Relaxed structures: In0.75Ga0.25As0.5625P0.4375/In0.0625Al0.9375As on InP(001)

Each layer is strained to the substrate's lattice, and an alloy is one quasirandom cell.

A superlattice of the two layers (Al22As39Ga6In20P9), relaxed in r2SCAN:
96
Lattice="8.3226 0 0 0 8.3226 0 0 0 34.1406" pbc="T T T"
In 4.178 0.015 0.691
In 0.034 4.127 0.739
Ga 4.15 4.132 0.718
In 8.32 0.031 0.759
As 6.135 4.15 2.137
P 6.218 0.009 2.179
As 2.211 4.049 2.236
As 2.125 0.103 2.299
In 6.15 2.042 3.686
In 2.149 6.223 3.714
In 6.17 6.279 3.654
Ga 2.198 2.086 3.752
As 0.088 2.076 5.027
As 8.302 6.253 5.134
P 4.095 2.065 5.24
As 4.179 6.255 5.346
Ga 4.147 0.072 6.64
Ga 4.187 4.087 6.589
In 8.278 4.13 6.608
In 0.014 0.037 6.656
P 2.2 0.034 8.017
P 6.121 0.04 7.993
As 2.178 4.137 7.999
P 6.122 4.12 7.976
In 6.161 6.232 9.426
In 6.18 2.09 9.514
In 2.145 6.283 9.48
In 2.132 2.051 9.566
P 8.304 2.058 10.924
As 8.309 6.267 10.947
P 4.174 2.148 11.083
As 4.161 6.167 11.12
In 0.023 4.1 12.43
Ga 4.152 4.087 12.443
In 4.193 0.058 12.545
In 8.291 0.066 12.502
As 2.196 4.041 13.935
As 6.139 4.134 13.854
P 6.25 0.024 14.012
As 2.076 0.12 14.076
In 2.121 6.201 15.43
In 6.198 6.235 15.406
Ga 2.162 2.122 15.501
In 6.171 2.089 15.478
As 0.095 2.205 16.851
As 8.314 6.123 16.921
P 4.069 2.087 16.973
As 4.165 6.247 17.052
In 0.019 0.021 18.3
Al 4.135 0.066 18.309
Al 0.012 4.144 18.34
Al 4.144 4.105 18.309
As 6.142 0.027 19.737
As 6.232 4.132 19.674
As 2.087 4.154 19.706
As 2.175 0.011 19.784
Al 6.219 6.231 21.035
Al 2.092 2.097 21.096
Al 6.228 2.092 21.085
Al 2.102 6.229 21.075
As 8.319 2.081 22.428
As 4.17 6.233 22.435
As 8.313 6.243 22.395
As 4.163 2.091 22.452
Al 4.165 4.165 23.787
Al 8.319 4.168 23.775
Al 4.165 8.321 23.788
Al 8.32 8.317 23.777
As 2.088 4.165 25.125
As 6.236 4.163 25.131
As 2.079 8.32 25.142
As 6.245 8.322 25.147
Al 2.094 2.091 26.489
Al 6.232 2.091 26.492
Al 2.094 6.233 26.489
Al 6.231 6.232 26.491
As 0.001 2.163 27.806
As 0.002 6.159 27.799
As 4.164 2.077 27.876
As 4.163 6.244 27.869
Al 0.002 4.166 29.231
Al 4.163 4.166 29.233
Al 4.166 8.316 29.248
In 8.321 8.318 29.289
As 2.081 4.166 30.592
As 6.246 4.171 30.595
As 2.204 8.315 30.718
As 6.123 8.309 30.735
Al 2.112 2.112 31.988
Al 6.217 2.119 31.989
Al 2.108 6.207 32.012
Al 6.219 6.198 32.039
As 0.003 2.074 33.264
As 0.018 6.244 33.329
As 4.165 2.191 33.358
As 4.147 6.121 33.407
